Relaxed structures: Fm-3m NiSi2(110) on I41md NbAs(001)

6 cells of NiSi2(110) on 10 of NbAs(001), with [001] along [3-10]; the film is strained by +1.6% and −4.2% in the plane and +1.1% along its normal. The learned potential PET-MAD placed the film on the substrate, for up to three pairs of terminations. DFT then relaxed up to 6 Å on each side of the interface, with the rest of the substrate held and the rest of the film rigid, and the same atoms of each slab alone.

The interface (40 As, 40 Nb, 42 Ni and 84 Si atoms), relaxed in r2SCAN+rVV10:
206
Lattice="3.4535 10.3606 0 -10.3606 3.4535 0 0 0 38.4" pbc="T T F"
As -1.729 1.72 7.518
As -8.636 5.173 7.518
As -5.183 5.173 7.518
As -1.729 5.173 7.518
As 1.724 5.174 7.518
As -5.183 8.627 7.518
As -1.729 8.627 7.518
As 1.724 8.627 7.518
As -5.183 12.081 7.518
As -1.729 12.081 7.518
Nb -6.907 3.447 8.442
Nb -3.453 3.447 8.442
Nb 0 3.447 8.442
Nb -6.907 6.901 8.442
Nb -3.453 6.901 8.442
Nb 0 6.901 8.442
Nb -6.907 10.354 8.442
Nb -3.453 10.354 8.442
Nb 0 10.354 8.442
Nb -6.907 13.808 8.442
As -3.453 1.72 10.441
As 0.001 1.72 10.441
As -6.906 5.173 10.441
As -3.453 5.173 10.441
As 0.001 5.173 10.441
As -6.906 8.627 10.441
As -3.453 8.627 10.441
As 0.001 8.627 10.441
As -6.906 12.081 10.441
As -3.453 12.081 10.441
Nb -8.633 3.448 11.414
Nb -5.179 3.448 11.414
Nb -1.725 3.448 11.414
Nb -8.633 6.902 11.414
Nb -5.179 6.902 11.414
Nb -1.725 6.902 11.414
Nb 1.728 6.902 11.414
Nb -5.179 10.355 11.414
Nb -1.725 10.355 11.414
Nb 1.728 10.355 11.414
As -6.918 3.44 13.373
As -3.441 3.447 13.367
As 0.001 3.451 13.379
As -6.918 6.908 13.367
As -3.441 6.914 13.372
As 0.008 6.902 13.377
As -6.918 10.348 13.379
As -3.453 10.358 13.37
As 0.013 10.368 13.378
As 3.448 10.36 13.378
Nb -5.18 5.177 14.285
Nb -5.181 8.639 14.335
Nb -1.711 8.654 14.342
Nb -5.195 12.062 14.345
Nb -1.724 12.077 14.335
Nb -1.721 1.739 14.378
Nb -8.639 5.178 14.359
Nb -1.72 5.177 14.357
Nb -8.637 8.617 14.379
Nb 1.728 8.631 14.361
As -5.127 3.48 16.237
As -5.237 6.876 16.235
As -8.698 3.434 16.296
As -1.701 3.477 16.346
As -8.66 6.882 16.348
As -1.662 6.923 16.292
As 1.706 6.877 16.329
As -5.133 10.333 16.336
As -1.776 10.383 16.334
As 1.748 10.388 16.328
Nb -6.916 5.108 17.183
Nb -3.446 5.251 17.183
Nb -3.456 8.521 17.224
Nb -3.452 12.191 17.226
Nb -0.034 1.707 17.333
Nb -3.468 1.772 17.312
Nb 0.032 5.199 17.329
Nb -6.892 8.584 17.317
Nb 0.019 8.724 17.263
Nb -6.927 11.996 17.27
Si -5.736 3.718 19.172
Si -4.633 6.669 19.164
Si -2.074 2.555 19.347
Si -8.904 5.175 19.418
Si -1.464 5.21 19.416
Si -0.424 7.597 19.415
Si -8.295 7.825 19.352
Ni -1.739 9.642 19.431
Si -7.329 10.224 19.416
Si 0.412 10.517 19.417
Ni -5.187 11.122 19.445
Si -6.503 13.162 19.411
Ni -3.556 4.362 19.543
Ni -6.811 6.022 19.541
Ni 1.72 8.644 19.535
Ni -0.005 3.464 19.551
Si -3.982 9.098 19.575
Si -2.947 11.66 19.588
Si -7.235 4.608 21.3
Si -3.14 5.782 21.298
Si 1.259 7.387 21.34
Si -5.634 9.762 21.293
Si 2.18 9.908 21.338
Si -1.288 10.989 21.292
Ni -2.578 1.408 21.405
Si -0.418 2.21 21.369
Ni -6.053 2.604 21.417
Si -3.892 3.294 21.436
Ni -9.423 3.815 21.376
Si 0.402 4.726 21.367
Ni -0.953 6.577 21.372
Si -6.482 7.096 21.433
Ni -4.32 7.787 21.41
Si -2.157 8.523 21.363
Ni -7.798 8.98 21.406
Si -4.766 12.233 21.374
Si -0.466 7.879 23.245
Si -6.458 12.872 23.246
Si -2.184 2.709 23.265
Ni -0.009 3.471 23.316
Si -5.629 3.862 23.273
Ni -3.463 4.631 23.335
Si -9.071 5.029 23.277
Si -1.307 5.365 23.276
Ni -6.914 5.761 23.335
Si -4.748 6.531 23.27
Si -8.194 7.681 23.265
Ni 1.718 8.649 23.293
Si -3.889 9.041 23.278
Ni -1.724 9.82 23.286
Si -7.374 10.202 23.289
Si 0.45 10.55 23.289
Ni -5.2 10.93 23.288
Si -3.036 11.708 23.28
Ni -2.599 1.455 25.19
Si -0.429 2.211 25.191
Ni -6.053 2.606 25.19
Si -3.882 3.362 25.191
Ni -9.506 3.757 25.19
Si -7.336 4.514 25.191
Si 0.409 4.726 25.191
Si -3.044 5.878 25.191
Ni -0.873 6.635 25.19
Si -6.498 7.029 25.191
Si 1.298 7.392 25.191
Ni -4.326 7.786 25.19
Si -2.156 8.543 25.191
Ni -7.78 8.937 25.19
Si -5.609 9.694 25.191
Si 2.136 9.907 25.191
Si -1.317 11.058 25.191
Si -4.771 12.209 25.191
Si -2.178 2.728 27.085
Ni -0.012 3.469 27.084
Si -5.632 3.879 27.085
Ni -3.466 4.62 27.084
Si -9.085 5.03 27.085
Si -1.3 5.362 27.083
Ni -6.919 5.771 27.084
Si -4.754 6.514 27.083
Si -8.207 7.665 27.083
Si -0.451 7.908 27.085
Ni 1.715 8.649 27.084
Si -3.905 9.059 27.085
Ni -1.739 9.8 27.084
Si -7.359 10.21 27.085
Si 0.427 10.543 27.083
Ni -5.192 10.952 27.084
Si -3.027 11.694 27.083
Si -6.48 12.845 27.083
Ni -2.606 1.454 28.896
Ni -6.06 2.605 28.896
Ni -9.513 3.756 28.896
Ni -0.88 6.634 28.896
Ni -4.333 7.785 28.896
Ni -7.787 8.936 28.896
Si -0.437 2.205 29.049
Si -3.891 3.356 29.049
Si -7.345 4.507 29.049
Si 0.404 4.731 29.049
Si -3.049 5.882 29.049
Si -6.503 7.034 29.049
Si 1.289 7.385 29.049
Si -2.164 8.537 29.049
Si -5.618 9.688 29.049
Si 2.131 9.912 29.049
Si -1.323 11.063 29.049
Si -4.776 12.214 29.049
Ni -0.023 3.468 30.858
Ni -3.476 4.62 30.858
Ni -6.93 5.771 30.858
Ni 1.704 8.649 30.858
Ni -1.749 9.8 30.858
Ni -5.203 10.951 30.858
Si -2.221 2.629 30.965
Si -5.674 3.78 30.965
Si -9.128 4.931 30.965
Si -1.275 5.459 30.961
Si -4.729 6.611 30.961
Si -8.182 7.762 30.961
Si -0.494 7.809 30.965
Si -3.948 8.96 30.965
Si -7.401 10.111 30.965
Si 0.452 10.64 30.961
Si -3.002 11.791 30.961
Si -6.455 12.942 30.961

The strained slab of Fm-3m NiSi2(110) alone (42 Ni and 84 Si atoms), relaxed in r2SCAN+rVV10:
126
Lattice="3.4535 10.3606 0 -10.3606 3.4535 0 0 0 25.6" pbc="T T F"
Si -2.211 2.623 7.006
Si -5.664 3.775 7.006
Si -9.118 4.926 7.006
Si -1.262 5.468 7.006
Si -4.716 6.62 7.006
Si -8.17 7.771 7.006
Si -0.484 7.804 7.006
Si -3.937 8.955 7.006
Si -7.391 10.106 7.006
Si 0.464 10.649 7.006
Si -2.989 11.8 7.006
Si -6.443 12.951 7.006
Ni -0.01 3.47 7.099
Ni -3.463 4.622 7.099
Ni -6.917 5.773 7.099
Ni 1.717 8.651 7.099
Ni -1.737 9.802 7.099
Ni -5.19 10.953 7.099
Si -0.429 2.214 8.918
Si -3.883 3.365 8.918
Si -7.336 4.516 8.918
Si 0.409 4.727 8.918
Si -3.045 5.878 8.918
Si -6.498 7.03 8.918
Si 1.298 7.394 8.918
Si -2.156 8.545 8.918
Si -5.609 9.696 8.918
Si 2.136 9.908 8.918
Si -1.318 11.059 8.918
Si -4.772 12.21 8.918
Ni -2.6 1.456 9.058
Ni -6.054 2.607 9.058
Ni -9.507 3.758 9.058
Ni -0.873 6.636 9.058
Ni -4.327 7.787 9.058
Ni -7.78 8.938 9.058
Si -2.18 2.72 10.896
Ni -0.011 3.471 10.888
Si -5.634 3.871 10.896
Ni -3.465 4.622 10.888
Si -9.087 5.022 10.896
Si -1.296 5.373 10.896
Ni -6.918 5.773 10.888
Si -4.749 6.524 10.896
Si -8.203 7.675 10.896
Si -0.453 7.9 10.896
Ni 1.716 8.651 10.888
Si -3.907 9.051 10.896
Ni -1.738 9.802 10.888
Si -7.361 10.202 10.896
Si 0.431 10.553 10.896
Ni -5.191 10.953 10.888
Si -3.022 11.704 10.896
Si -6.476 12.856 10.896
Ni -2.602 1.456 12.801
Si -0.432 2.213 12.801
Ni -6.056 2.607 12.801
Si -3.885 3.364 12.801
Ni -9.509 3.759 12.801
Si -7.339 4.515 12.801
Si 0.406 4.728 12.801
Si -3.047 5.879 12.801
Ni -0.875 6.637 12.801
Si -6.501 7.03 12.801
Si 1.295 7.393 12.801
Ni -4.329 7.788 12.801
Si -2.159 8.544 12.801
Ni -7.783 8.939 12.801
Si -5.612 9.695 12.801
Si 2.133 9.908 12.801
Si -1.32 11.059 12.801
Si -4.774 12.211 12.801
Si -2.181 2.729 14.695
Ni -0.015 3.471 14.695
Si -5.635 3.88 14.695
Ni -3.469 4.622 14.695
Si -9.088 5.031 14.695
Si -1.303 5.364 14.694
Ni -6.922 5.773 14.695
Si -4.757 6.515 14.694
Si -8.21 7.666 14.694
Si -0.454 7.909 14.695
Ni 1.712 8.651 14.695
Si -3.908 9.061 14.695
Ni -1.742 9.802 14.695
Si -7.362 10.212 14.695
Si 0.424 10.544 14.694
Ni -5.195 10.953 14.695
Si -3.03 11.695 14.694
Si -6.483 12.847 14.694
Ni -2.609 1.455 16.507
Ni -6.063 2.606 16.507
Ni -9.516 3.757 16.507
Ni -0.882 6.635 16.507
Ni -4.336 7.787 16.507
Ni -7.79 8.938 16.507
Si -0.44 2.207 16.66
Si -3.894 3.358 16.66
Si -7.347 4.509 16.66
Si 0.401 4.733 16.66
Si -3.052 5.884 16.66
Si -6.506 7.035 16.66
Si 1.286 7.387 16.66
Si -2.167 8.538 16.66
Si -5.621 9.689 16.66
Si 2.128 9.913 16.66
Si -1.325 11.064 16.66
Si -4.779 12.216 16.66
Ni -0.025 3.47 18.469
Ni -3.479 4.621 18.469
Ni -6.933 5.772 18.469
Ni 1.701 8.65 18.469
Ni -1.752 9.802 18.469
Ni -5.206 10.953 18.469
Si -2.224 2.63 18.576
Si -5.677 3.781 18.576
Si -9.131 4.933 18.576
Si -1.278 5.461 18.572
Si -4.731 6.612 18.572
Si -8.185 7.763 18.572
Si -0.497 7.811 18.576
Si -3.95 8.962 18.576
Si -7.404 10.113 18.576
Si 0.449 10.641 18.572
Si -3.005 11.792 18.572
Si -6.458 12.944 18.572
